Relaxed structures: amorphous Ni38W38Ir12P12

A learned potential made each cell by melting and quenching, and DFT then relaxed it at 0 K.

A cell of the glass, with its volume free (12 Ir, 38 Ni, 12 P and 38 W atoms), relaxed in r2SCAN:
100
Lattice="11.0091 0 0 0 11.0091 0 0 0 11.0091" pbc="T T T"
Ni 1.229 10.229 0.089
Ni 0.361 7.912 0.323
Ni 8.604 3.631 0.427
Ni 1.003 1.595 0.477
W 6.247 8.735 0.476
Ni 3.731 9.501 0.522
Ir 8.017 10.607 0.485
Ir 4.398 2.664 0.646
P 1.319 5.888 0.991
Ni 9.693 1.517 1.056
Ni 2.926 7.254 1.221
Ni 7.032 1.953 1.298
W 10.993 3.913 1.565
W 5.449 0.1 1.658
Ir 5.313 6.822 1.723
P 8.849 5.26 1.754
W 2.809 0.411 1.993
W 9.595 9.128 2.029
P 0.171 0.037 2.089
Ni 2.243 2.827 2.068
W 6.437 4.46 2.055
Ni 7.842 7.155 2.119
W 3.548 4.869 2.235
W 1.437 8.928 2.359
W 10.576 6.712 2.518
Ni 8.836 0.373 3.005
W 8.685 2.97 2.974
W 6.908 9.472 3.046
W 4.789 2.56 3.123
Ir 3.92 8.809 3.28
W 0.179 2.018 3.438
Ni 2.187 6.688 3.479
Ni 6.809 1.183 3.674
Ni 1.531 4.264 3.865
W 6.075 6.405 4.102
W 8.517 5.348 4.161
Ni 2.617 2.079 4.299
W 1.905 10.555 4.341
W 8.73 8.007 4.416
W 4.603 0.065 4.508
P 0.15 5.82 4.6
Ni 0.364 8.08 4.599
Ni 6.6 3.541 4.671
Ni 3.823 4.787 4.655
W 10.261 10.326 4.699
P 3.789 7.13 4.955
Ni 5.762 8.62 5.142
W 8.725 1.782 5.413
Ir 10.52 3.706 5.441
W 7.774 10.16 5.599
P 6.28 1.406 5.789
Ni 4.43 2.621 5.766
W 0.548 1.258 6.042
Ir 1.878 6.237 6.131
P 2.88 0.994 6.201
P 6.282 5.154 6.217
W 3.463 9.338 6.254
Ni 8.273 4.255 6.446
Ni 9.909 6.12 6.405
Ni 0.923 9.423 6.453
W 2.008 3.524 6.556
W 7.49 7.245 6.656
Ni 9.671 8.546 6.758
Ir 4.19 4.71 7.184
W 4.754 7.285 7.413
Ir 6.063 9.546 7.423
W 9.91 10.931 7.445
W 4.673 0.68 7.635
Ni 7.466 0.791 7.638
W 6.342 3.087 7.642
W 9.787 2.605 7.789
P 0.288 6.91 7.896
Ni 2.221 8.056 8.023
Ir 1.707 10.829 8.34
Ni 0.221 4.764 8.363
Ni 6.253 5.567 8.586
Ir 1.336 2.364 8.688
Ni 9.014 7.07 8.681
Ni 3.902 9.604 8.926
W 8.294 9.63 8.922
Ni 3.936 3.013 9.004
Ir 8.563 4.519 8.955
Ni 6.636 7.829 9.141
W 10.937 8.945 9.141
P 3.418 5.288 9.225
P 5.505 1.592 9.715
Ni 10.521 0.545 9.796
W 8.226 1.587 9.845
Ni 1.632 6.413 9.798
Ni 6.039 10.574 9.763
Ir 4.291 7.343 9.986
Ni 10.514 3.136 10.181
P 2.286 8.587 10.178
W 3.183 0.796 10.274
W 6.454 3.634 10.269
W 10.132 5.732 10.619
W 2.054 3.841 10.753
W 7.265 6.094 10.855
Ni 8.858 8.126 10.897
Ni 4.672 5.095 11.008

A cell of the glass, with its volume free (12 Ir, 38 Ni, 12 P and 38 W atoms), relaxed in r2SCAN:
100
Lattice="10.9923 0 0 0 10.9923 0 0 0 10.9923" pbc="T T T"
W 0.91 8.251 0.045
Ni 9.03 2.083 0.171
Ni 3.905 4.09 0.319
Ni 9.249 4.69 0.47
P 7.569 6.015 0.658
Ir 1.388 4.316 0.871
Ni 3.162 6.379 0.909
Ir 9.344 7.612 0.95
Ir 0.443 1.29 0.972
Ir 5.21 8.089 1.083
W 7.348 9.653 1.108
W 2.874 2.139 1.547
Ni 4.497 10.791 1.516
Ni 5.38 2.509 1.741
W 5.578 5.262 1.717
W 2.786 8.744 1.795
Ni 10.216 3.223 2.035
W 0.579 6.597 2.009
P 6.424 0.61 2.146
W 10.773 9.8 2.211
W 8.908 1.074 2.398
Ir 7.681 3.471 2.402
Ni 3.289 4.767 2.664
Ir 2.128 10.979 2.723
W 7.338 7.553 2.815
W 9.231 5.454 3.002
W 0.874 4.273 3.468
Ni 4.253 1.24 3.599
P 2.329 6.716 3.632
W 4.67 7.03 3.586
Ni 8.43 10.089 3.635
Ir 9.756 7.918 3.726
W 5.904 9.681 3.674
Ir 0.071 1.405 3.754
Ni 6.868 5.427 3.928
P 2.807 2.86 3.971
Ni 1.197 8.598 3.998
W 5.209 3.665 4.05
Ni 3.491 9.414 4.239
W 6.836 1.535 4.297
W 9.559 3.298 4.594
W 0.216 6.116 5.131
Ni 7.819 8.451 5.141
Ni 10.406 10.283 5.076
W 2.129 0.327 5.311
W 3.011 4.994 5.309
P 5.393 5.815 5.523
Ni 1.248 2.981 5.607
W 8.647 6.072 5.646
Ni 7.131 3.966 5.747
Ni 2.704 7.63 5.711
Ir 4.832 10.983 5.677
Ni 3.706 2.289 5.909
W 5.361 8.317 6.03
P 1.149 9.255 6.138
W 7.825 10.7 6.146
P 8.162 2.199 6.343
Ni 10.017 8.189 6.293
W 10.453 1.447 6.519
Ni 4.977 4.071 6.757
Ni 6.029 1.784 6.936
Ni 9.295 4.059 6.995
P 1.466 5.607 7.209
P 1.591 2.001 7.638
Ni 2.763 3.825 7.643
Ir 6.452 6 7.58
W 7.768 8.203 7.577
W 3.535 9.373 7.625
Ni 10.355 6.126 7.698
W 3.824 6.427 7.725
W 9.871 10.251 7.784
Ni 5.961 10.405 7.756
Ni 1.47 10.832 7.814
W 3.814 1.015 8.194
Ni 7.135 3.66 8.225
W 1.218 7.944 8.159
Ni 0.457 3.898 8.35
W 8.276 1.252 8.604
Ni 5.563 8.169 8.666
Ni 4.706 3.928 9.083
Ni 10.904 1.364 9.237
P 5.934 2.021 9.157
W 8.354 5.697 9.215
Ni 9.311 3.486 9.281
W 9.693 8.084 9.327
Ir 7.621 9.95 9.513
P 0.569 9.974 9.509
W 2.432 5.452 9.668
Ni 2.212 2.645 9.862
Ir 3.383 8.105 9.976
W 4.98 10.181 10.121
Ni 10.958 5.957 10.204
W 5.224 6.124 10.162
Ni 7.217 7.674 10.352
P 10.986 3.175 10.529
Ni 4.392 1.676 10.645
W 2.502 10.869 10.689
W 6.826 3.695 10.806
Ni 6.853 1.011 10.955
W 9.741 10.469 10.956

A cell of the glass, with its volume free (12 Ir, 38 Ni, 12 P and 38 W atoms), relaxed in r2SCAN:
100
Lattice="11.0203 0 0 0 11.0203 0 0 0 11.0203" pbc="T T T"
W 0.023 6.129 0.035
Ni 9.436 1.776 0.306
Ni 2.506 6.592 0.34
W 7.784 10.759 0.261
W 5.449 1.095 0.545
W 9.85 8.608 0.451
W 2.229 4.153 0.584
Ni 8.057 6.398 0.578
Ni 5.6 9.553 0.923
W 9.535 4.301 1.259
W 5.58 6.753 1.304
Ni 3.005 1.71 1.397
Ni 4.563 4.28 1.528
W 0.525 2.362 1.631
W 3.407 8.559 1.565
W 1.268 10.544 1.562
Ni 7.707 8.631 1.841
Ni 7.644 1.929 1.907
W 0.853 7.764 2.056
Ir 7.171 4.522 2.199
Ni 9.343 10.675 2.204
Ni 4.091 10.808 2.488
Ir 0.705 4.937 2.6
W 9.506 6.686 2.623
Ir 5.172 2.212 2.712
W 3.187 6.144 2.717
W 6.722 10.816 2.95
Ni 7.14 6.843 3.335
P 10.641 1.049 3.376
Ni 9.293 2.914 3.386
W 2.917 3.437 3.394
Ir 5.362 8.663 3.432
Ir 2.129 0.795 3.756
Ni 0.057 10.025 3.88
Ir 5.24 4.974 3.981
W 2.614 9.035 4.009
Ni 0.59 2.889 4.203
W 8.644 9.07 4.174
P 0.029 7.817 4.322
Ni 8.775 0.659 4.501
W 6.922 2.489 4.472
Ni 10.36 4.829 4.701
W 7.995 4.869 4.707
P 1.84 5.409 4.733
W 4.779 0.519 4.883
Ni 3.794 6.844 4.944
P 4.675 3.047 5.307
Ni 9.196 6.979 5.259
W 6.423 7.2 5.617
Ni 6.868 9.847 5.575
Ni 2.665 2.249 5.729
Ni 4.502 9.051 5.792
W 0.296 0.977 5.865
W 9.162 2.766 6.122
Ni 0.412 6.378 6.094
W 2.511 10.565 6.134
Ni 3.254 4.657 6.193
W 0.109 9.127 6.295
Ni 2.401 7.93 6.477
W 0.58 3.768 6.599
W 6.142 4.618 6.568
Ir 7.007 1.179 6.657
W 9.192 10.762 6.895
W 8.569 5.527 7.21
Ni 4.484 6.627 7.207
P 5.236 10.694 7.279
W 8.29 8.187 7.414
Ni 4.269 2.856 7.551
P 1.928 1.875 7.714
P 0.785 7.48 7.947
Ir 5.811 8.514 7.892
Ni 10.725 1.684 8.292
Ni 7.523 3.317 8.331
P 9.735 3.603 8.313
Ni 3.345 9.171 8.335
Ni 3.638 0.655 8.436
P 4.441 4.819 8.416
Ni 0.022 5.458 8.481
Ir 1.266 10.611 8.494
Ni 2.151 3.892 8.709
Ir 2.523 6.394 8.842
Ni 10.436 8.931 8.807
Ni 8.457 1.077 8.912
Ni 5.922 1.562 8.879
Ir 6.559 5.891 9.056
P 8.587 9.983 9.178
P 9.214 7.068 9.441
Ni 5.495 10.322 9.61
Ni 8.83 4.939 9.819
W 4.439 7.878 10.15
W 1.689 1.634 10.215
W 4.074 2.757 10.156
W 7.095 8.31 10.234
Ir 10.969 3.529 10.265
W 1.543 8.629 10.308
P 7.444 2.056 10.489
Ni 4.292 5.335 10.489
W 10.699 10.891 10.564
W 3.27 10.553 10.738
W 6.493 4.118 10.871

A cell of the glass, with its volume free (12 Ir, 38 Ni, 12 P and 38 W atoms), relaxed in r2SCAN:
100
Lattice="10.9814 0 0 0 10.9814 0 0 0 10.9814" pbc="T T T"
Ni 6.156 3.203 0.187
Ni 3.603 7.622 0.277
W 8.072 5.416 0.351
Ni 1.883 2.77 0.551
W 0.127 0.973 0.705
Ni 10.576 3.886 0.748
W 2.028 5.471 0.708
W 2.239 10.058 0.802
Ni 6.127 7.301 0.854
Ni 3.964 3.882 1.028
W 10.252 9.047 1.11
Ir 10.603 6.464 1.2
P 8.256 7.652 1.601
W 6.962 9.845 1.608
Ni 6.92 1.413 1.651
Ni 4.657 0.215 2.012
P 5.084 2.348 2.1
Ni 4.586 8.745 2.212
Ir 9.132 0.394 2.281
Ni 2.159 1.098 2.309
W 6.289 4.875 2.26
Ir 4.131 6.227 2.261
W 2.023 8 2.36
W 8.676 3.319 2.498
P 2.125 3.374 2.645
Ni 8.766 5.871 2.859
Ir 0.329 4.771 2.998
W 10.941 2.13 3.165
W 0.398 10.116 3.159
W 6.536 7.315 3.464
Ni 8.878 9.122 3.464
Ir 4.105 3.697 3.738
W 2.989 10.171 3.689
Ni 6.588 2.78 3.778
Ni 10.918 7.368 3.778
P 5.391 9.79 3.934
W 2.351 5.941 4.03
W 7.288 0.333 4.066
Ni 4.124 7.856 4.444
W 4.774 1.237 4.53
Ni 2.261 2.081 4.589
Ni 9.73 0.289 4.695
W 7.254 5.006 4.775
Ni 4.917 5.65 4.863
Ni 8.725 7.144 4.911
W 9.759 4.757 5.034
Ni 7.009 9.044 5.179
W 1.781 8.523 5.333
Ni 1.084 0.133 5.385
P 10.937 2.251 5.537
W 8.452 2.387 5.499
Ni 1.256 4.166 5.512
W 10.26 9.086 5.778
P 0.58 6.398 5.862
Ni 4.311 9.776 6.046
Ni 6.034 3.288 6.113
P 3.159 0.678 6.201
W 3.668 3.361 6.527
Ni 5.759 7.158 6.492
Ni 8.168 10.798 6.461
W 3.101 6.181 6.554
P 7.904 7.828 6.731
W 5.927 0.853 6.82
Ni 10.194 3.488 7.246
Ni 7.847 4.467 7.185
W 10.337 0.588 7.304
W 1.591 2.134 7.338
W 9.663 6.231 7.406
P 3.239 8.472 7.466
Ni 6.37 9.329 7.549
Ni 1.83 10.365 7.55
Ni 1.209 4.925 7.748
Ir 5.041 5.133 7.931
W 0.765 7.822 8.004
W 8.062 2.053 8.129
Ni 9.174 9.085 8.067
P 7.633 10.655 8.635
W 4.345 10.762 8.608
Ir 5.319 2.517 8.717
W 7.267 6.533 8.713
Ir 4.964 7.852 9.013
Ni 9.219 4.55 9.265
W 2.766 6.388 9.263
W 2.933 3.707 9.391
P 7.048 4.064 9.359
W 0.326 3.04 9.486
Ni 2.606 9.139 9.494
P 9.918 1.1 9.588
Ir 1.997 0.943 9.697
Ir 0.043 9.907 9.684
Ni 0.371 5.582 9.843
W 9.69 7.396 9.898
Ni 6.554 0.697 10.245
W 7.415 8.736 10.196
W 5.111 5.49 10.547
W 4.16 1.471 10.822
Ni 1.162 7.812 10.785
Ir 8.593 2.536 10.949
Ir 4.846 9.823 10.882
Ni 8.758 10.795 10.862

A cell of the glass, with its volume free (12 Ir, 38 Ni, 12 P and 38 W atoms), relaxed in r2SCAN:
100
Lattice="11.0099 0 0 0 11.0099 0 0 0 11.0099" pbc="T T T"
P 6.959 2.185 0.1
W 1.13 4.873 0.228
W 4.2 5.168 0.272
W 6.379 9.103 0.303
W 8.478 10.761 0.252
P 3.561 0.952 0.41
Ni 1.743 10.937 0.461
Ni 1.803 7.592 0.788
Ni 8.659 5.586 0.915
W 10.864 9.248 1.093
Ni 4.264 7.811 1.182
Ni 8.665 8.143 1.215
W 10.618 1.142 1.271
Ni 6.555 4.054 1.35
Ni 6.511 6.658 1.338
Ni 5.05 2.043 1.41
Ni 10.35 3.587 1.415
W 2.307 2.765 1.498
Ni 8.259 2.012 1.738
Ni 4.451 10.298 1.676
P 2.552 9.298 1.903
Ni 6.642 0.198 1.966
W 10.846 6.468 2.053
Ni 2.435 5.697 2.165
P 4.654 6.082 2.461
P 8.417 4.128 2.576
W 9.084 10.561 2.79
Ni 1.16 10.773 2.788
Ir 4.19 3.83 2.964
W 6.762 8.801 2.982
Ni 0.69 2.135 3.238
W 8.403 6.52 3.254
Ni 4.272 8.235 3.538
P 10.223 8.455 3.465
W 1.591 7.901 3.607
W 3.285 1.272 3.719
W 6.029 2.091 3.689
Ni 10.317 4.376 3.725
P 1.166 5.437 3.92
P 5.057 10.392 3.913
Ni 5.961 6.496 4.039
W 8.985 2.137 4.057
Ni 7.206 0.007 4.313
Ni 7.064 4.245 4.401
W 3.451 5.931 4.639
Ni 8.575 8.818 4.843
W 2.285 3.358 4.877
Ir 1.208 0.207 5.163
W 10.349 6.526 5.326
Ni 3.545 9.586 5.399
W 9.567 0.115 5.613
Ni 0.053 8.936 5.62
Ni 5.207 0.705 5.707
Ir 10.943 2.554 5.67
Ir 4.878 3.461 5.65
W 5.964 8.433 5.705
Ni 9.036 4.168 5.817
Ir 7.762 6.457 5.77
P 2.216 7.716 6.001
W 7.467 1.982 6.197
Ni 5.213 5.965 6.289
Ni 2.996 1.389 6.447
Ni 7.305 10.314 6.477
P 0.122 4.694 6.666
W 6.916 4.374 7.206
W 2.741 5.528 7.182
W 1.974 9.899 7.307
W 8.694 8.335 7.384
Ni 1.687 3.179 7.45
W 0.41 0.981 7.653
W 0.534 7.364 7.733
W 4.179 7.831 7.658
P 10.584 9.718 7.803
P 6.334 0.608 7.878
Ir 4.361 10.464 7.909
W 4.644 2.467 7.971
W 9.258 5.813 8.021
Ni 6.637 6.814 7.996
W 9.518 3 8.111
W 8.803 0.354 8.34
Ni 4.769 5.051 8.586
Ni 0.655 4.997 8.783
Ir 6.668 9.286 8.756
Ni 7.128 2.378 8.898
W 2.578 1.096 9.143
Ir 2.883 3.693 9.574
W 2.597 6.623 9.663
W 1.163 9.106 9.734
W 7.178 4.87 9.836
Ni 9.557 9.149 9.752
Ni 10.756 0.17 10.036
Ir 5.261 7.155 9.998
Ir 7.996 7.246 10.023
Ir 0.488 2.571 10.067
Ni 5.278 3.254 10.231
Ni 9.723 4.453 10.153
W 3.697 9.324 10.231
W 5.57 0.447 10.273
Ni 9.053 2.109 10.402
Ir 10.705 6.896 10.412
